Relaxed structures: P21/c MoO2(010) on F-43m AlP(110)

4 cells of MoO2(010) on 5 of AlP(110), with [100] along [001]; the film is strained by −0.3% and −1.8% in the plane and +1.4% along its normal. The learned potential PET-MAD placed the film on the substrate, for up to three pairs of terminations. DFT then relaxed up to 6 Å on each side of the interface, with the rest of the substrate held and the rest of the film rigid, and the same atoms of each slab alone.

The interface (50 Al, 40 Mo, 80 O and 50 P atoms), relaxed in r2SCAN+rVV10:
220
Lattice="0 5.4636 0 -19.3167 0 0 0 0 44.8" pbc="T T F"
P -15.458 1.223 6.848
P -11.595 1.223 6.848
P -7.732 1.223 6.848
P -3.868 1.223 6.848
P -0.005 1.223 6.848
Al -17.389 2.326 7.456
Al -13.526 2.326 7.456
Al -9.663 2.326 7.456
Al -5.799 2.326 7.456
Al -1.936 2.326 7.456
Al -15.454 0.003 8.87
Al -11.591 0.003 8.87
Al -7.728 0.003 8.87
Al -3.864 0.003 8.87
Al -0.001 0.003 8.87
P -17.387 4.099 8.965
P -13.524 4.099 8.965
P -9.66 4.099 8.965
P -5.797 4.099 8.965
P -1.934 4.099 8.965
P -15.453 1.342 10.864
P -11.59 1.342 10.864
P -7.727 1.342 10.864
P -3.863 1.342 10.864
P 0 1.342 10.864
Al -17.384 2.717 10.902
Al -13.52 2.717 10.902
Al -9.657 2.717 10.902
Al -5.794 2.717 10.902
Al -1.93 2.717 10.902
Al -15.453 0 12.81
Al -11.59 0 12.81
Al -7.727 0 12.81
Al -3.863 0 12.81
Al 0 0 12.81
P -17.385 4.098 12.81
P -13.522 4.098 12.81
P -9.658 4.098 12.81
P -5.795 4.098 12.81
P -1.932 4.098 12.81
P -15.453 1.366 14.742
P -11.59 1.366 14.742
P -7.727 1.366 14.742
P -3.863 1.366 14.742
P 0 1.366 14.742
Al -17.385 2.732 14.742
Al -13.522 2.732 14.742
Al -9.658 2.732 14.742
Al -5.795 2.732 14.742
Al -1.932 2.732 14.742
Al -15.453 0 16.674
Al -11.59 0 16.674
Al -7.727 0 16.674
Al -3.863 0 16.674
Al 0 0 16.674
P -17.385 4.098 16.674
P -13.522 4.098 16.674
P -9.658 4.098 16.674
P -5.795 4.098 16.674
P -1.932 4.098 16.674
P -15.453 1.366 18.605
P -11.59 1.366 18.605
P -7.727 1.366 18.605
P -3.863 1.366 18.605
P 0 1.366 18.605
Al -17.385 2.732 18.605
Al -13.522 2.732 18.605
Al -9.658 2.732 18.605
Al -5.795 2.732 18.605
Al -1.932 2.732 18.605
Al -3.797 0.01 20.491
P -1.894 4.11 20.53
P -5.776 4.162 20.471
Al -11.628 5.407 20.517
Al -7.755 5.416 20.453
Al -19.305 5.452 20.508
P -17.378 4.06 20.613
P -9.681 4.072 20.563
Al -15.44 5.426 20.608
P -13.538 3.978 20.667
P -3.761 1.6 22.219
P -7.726 1.384 22.283
Al -5.788 2.713 22.312
P -0.08 1.33 22.41
P -11.516 1.248 22.462
Al -17.441 2.605 22.527
Al -9.633 2.679 22.498
Al -1.843 2.916 22.581
P -15.507 1.225 22.676
Al -13.481 2.594 22.724
P -5.663 4.454 23.878
Al -3.665 0.272 24.045
Al -7.734 5.458 24.126
Al -11.057 5.255 24.29
Al -16.507 0.082 24.542
Al -0.169 0.215 24.501
P -17.914 3.613 24.644
P -9.22 3.712 24.63
P -12.909 3.86 24.627
P -2.077 4.17 24.608
O -17.921 0.849 25.254
O -10.651 1.1 25.481
O -0.964 1.554 25.508
O -5.597 3.968 25.491
O -7.831 0.821 25.63
O -3.804 0.982 25.674
O -15.554 5.035 25.886
O -13.38 1.186 25.952
Mo -8.961 1.998 26.623
Mo -18.598 2.12 26.631
Mo -13.69 4.84 26.608
Mo -16.55 3.529 26.803
Mo -4.107 4.781 26.815
Mo -2.126 0.707 26.872
Mo -6.945 3.513 26.867
Mo -11.821 0.844 26.975
O -14.707 3.207 27.616
O -0.276 0.521 27.712
O -16.988 1.851 27.739
O -9.871 0.595 27.787
O -5.146 3.24 27.786
O -12.1 4.582 27.817
O -7.399 1.982 27.859
O -2.536 4.593 27.915
O -9.827 3.2 28.042
O -0.155 3.191 28.037
O -5.003 0.419 28.115
O -14.568 0.378 28.247
O -2.699 1.922 28.196
O -17.195 4.638 28.172
O -7.529 4.738 28.185
O -12.316 1.923 28.402
Mo -16.232 0.729 29.24
Mo -14.212 2.072 29.188
Mo -4.528 2.052 29.193
Mo -19.013 4.788 29.171
Mo -9.334 4.788 29.177
Mo -6.59 0.733 29.276
Mo -1.714 3.432 29.282
Mo -11.376 3.493 29.281
O -18.08 0.894 30.157
O -8.398 0.884 30.197
O -13.247 3.647 30.172
O -3.571 3.598 30.194
O -6.142 2.346 30.311
O -15.838 2.375 30.261
O -10.953 5.109 30.296
O -1.304 5.067 30.303
O -3.717 0.975 30.605
O -18.213 3.715 30.605
O -8.541 3.708 30.591
O -13.411 1.026 30.662
O -1.153 2.238 30.727
O -15.667 5.01 30.738
O -5.988 4.992 30.719
O -10.813 2.272 30.751
Mo -18.643 2.085 31.646
Mo -8.985 2.085 31.646
Mo -13.814 4.817 31.646
Mo -4.155 4.817 31.646
Mo -11.751 0.703 31.718
Mo -2.092 0.703 31.718
Mo -16.58 3.434 31.718
Mo -6.922 3.434 31.718
O -9.913 0.533 32.665
O -0.255 0.533 32.665
O -14.742 3.265 32.665
O -5.084 3.265 32.665
O -17.013 1.802 32.754
O -7.354 1.802 32.754
O -12.183 4.534 32.754
O -2.525 4.534 32.754
O -14.582 0.426 33.108
O -4.923 0.426 33.108
O -9.753 3.158 33.108
O -0.094 3.158 33.108
O -12.331 1.885 33.22
O -2.672 1.885 33.22
O -17.16 4.617 33.22
O -7.502 4.617 33.22
Mo -14.161 2.063 34.098
Mo -4.502 2.063 34.098
Mo -18.99 4.795 34.098
Mo -9.331 4.795 34.098
Mo -16.244 0.743 34.157
Mo -6.586 0.743 34.157
Mo -11.415 3.475 34.157
Mo -1.757 3.475 34.157
O -18.059 0.909 35.165
O -8.4 0.909 35.165
O -15.809 2.359 35.238
O -6.151 2.359 35.238
O -13.23 3.641 35.165
O -3.571 3.641 35.165
O -10.98 5.091 35.238
O -1.321 5.091 35.238
O -13.421 1.036 35.669
O -3.763 1.036 35.669
O -18.251 3.768 35.669
O -8.592 3.768 35.669
O -10.882 2.348 35.756
O -1.223 2.348 35.756
O -15.711 5.08 35.756
O -6.053 5.08 35.756
Mo -18.711 2.03 36.512
Mo -9.052 2.03 36.512
Mo -13.882 4.761 36.512
Mo -4.223 4.761 36.512
Mo -11.699 0.663 36.607
Mo -2.041 0.663 36.607
Mo -16.528 3.395 36.607
Mo -6.87 3.395 36.607
O -10.075 0.859 37.634
O -0.416 0.859 37.634
O -14.904 3.591 37.634
O -5.246 3.591 37.634
O -17.608 2.607 37.957
O -7.949 2.607 37.957
O -12.778 5.338 37.957
O -3.12 5.338 37.957

The strained slab of P21/c MoO2(010) alone (40 Mo and 80 O atoms), relaxed in r2SCAN+rVV10:
120
Lattice="0 5.4636 0 -19.3167 0 0 0 0 25.6" pbc="T T F"
O -17.566 2.528 6.551
O -7.908 2.528 6.551
O -15.293 4.079 6.619
O -5.635 4.08 6.62
O -12.743 5.377 6.608
O -3.087 5.381 6.608
O -10.783 1.893 7.051
O -1.125 1.893 7.051
Mo -18.696 1.866 7.813
Mo -9.037 1.866 7.813
Mo -13.921 4.447 7.934
Mo -4.262 4.447 7.934
Mo -11.696 0.485 7.985
Mo -2.038 0.485 7.986
Mo -16.359 3.214 7.976
Mo -6.7 3.214 7.975
O -9.814 0.11 8.6
O -0.155 0.111 8.6
O -14.617 2.772 8.729
O -4.958 2.772 8.727
O -12.111 4.15 8.746
O -2.452 4.149 8.745
O -16.908 1.483 8.756
O -7.25 1.483 8.755
O -14.561 0.088 9.298
O -4.902 0.087 9.299
O -9.686 2.822 9.305
O -0.027 2.822 9.305
O -17.085 4.35 9.315
O -7.426 4.35 9.315
O -12.284 1.551 9.416
O -2.625 1.55 9.416
Mo -18.956 4.491 10.3
Mo -9.297 4.491 10.3
Mo -16.222 0.47 10.362
Mo -6.564 0.47 10.362
Mo -14.138 1.734 10.364
Mo -4.48 1.734 10.364
Mo -11.366 3.182 10.372
Mo -1.707 3.182 10.373
O -18.07 0.642 11.232
O -8.411 0.642 11.232
O -13.211 3.371 11.253
O -3.553 3.372 11.251
O -10.963 4.841 11.343
O -1.306 4.842 11.342
O -15.8 2.104 11.372
O -6.142 2.105 11.371
O -18.196 3.471 11.75
O -13.375 0.732 11.784
O -3.717 0.732 11.783
O -10.806 2.006 11.848
O -1.147 2.005 11.846
O -8.538 3.471 11.75
O -15.64 4.734 11.841
O -5.981 4.732 11.84
Mo -11.726 0.428 12.834
Mo -2.068 0.428 12.834
Mo -18.619 1.81 12.761
Mo -8.96 1.81 12.761
Mo -16.556 3.159 12.834
Mo -6.897 3.159 12.834
Mo -13.789 4.542 12.761
Mo -4.131 4.542 12.761
O -9.889 0.258 13.781
O -0.231 0.258 13.781
O -14.718 2.99 13.781
O -5.06 2.99 13.781
O -16.988 1.527 13.869
O -7.33 1.527 13.869
O -12.159 4.259 13.869
O -2.501 4.259 13.869
O -14.557 0.151 14.224
O -4.899 0.151 14.224
O -9.728 2.883 14.224
O -0.07 2.883 14.224
O -12.306 1.61 14.336
O -2.648 1.61 14.336
O -17.135 4.342 14.336
O -7.477 4.342 14.336
Mo -14.136 1.788 15.214
Mo -4.478 1.788 15.214
Mo -18.965 4.52 15.214
Mo -9.307 4.52 15.214
Mo -16.22 0.468 15.273
Mo -6.561 0.468 15.273
Mo -11.391 3.2 15.273
Mo -1.732 3.2 15.273
O -18.035 0.634 16.28
O -8.376 0.634 16.28
O -13.205 3.366 16.28
O -3.547 3.366 16.28
O -15.784 2.084 16.354
O -6.126 2.084 16.354
O -10.955 4.816 16.354
O -1.297 4.816 16.354
O -13.397 0.761 16.785
O -3.739 0.761 16.785
O -18.226 3.493 16.785
O -8.568 3.493 16.785
O -10.857 2.073 16.872
O -1.199 2.073 16.872
O -15.687 4.805 16.872
O -6.028 4.805 16.872
Mo -18.686 1.754 17.628
Mo -9.028 1.754 17.628
Mo -13.857 4.486 17.628
Mo -4.199 4.486 17.628
Mo -11.675 0.389 17.723
Mo -2.016 0.389 17.723
Mo -16.504 3.12 17.723
Mo -6.845 3.12 17.723
O -10.05 0.584 18.75
O -0.392 0.584 18.75
O -14.88 3.316 18.75
O -5.221 3.316 18.75
O -17.583 2.332 19.073
O -7.925 2.332 19.073
O -12.754 5.063 19.073
O -3.096 5.063 19.073
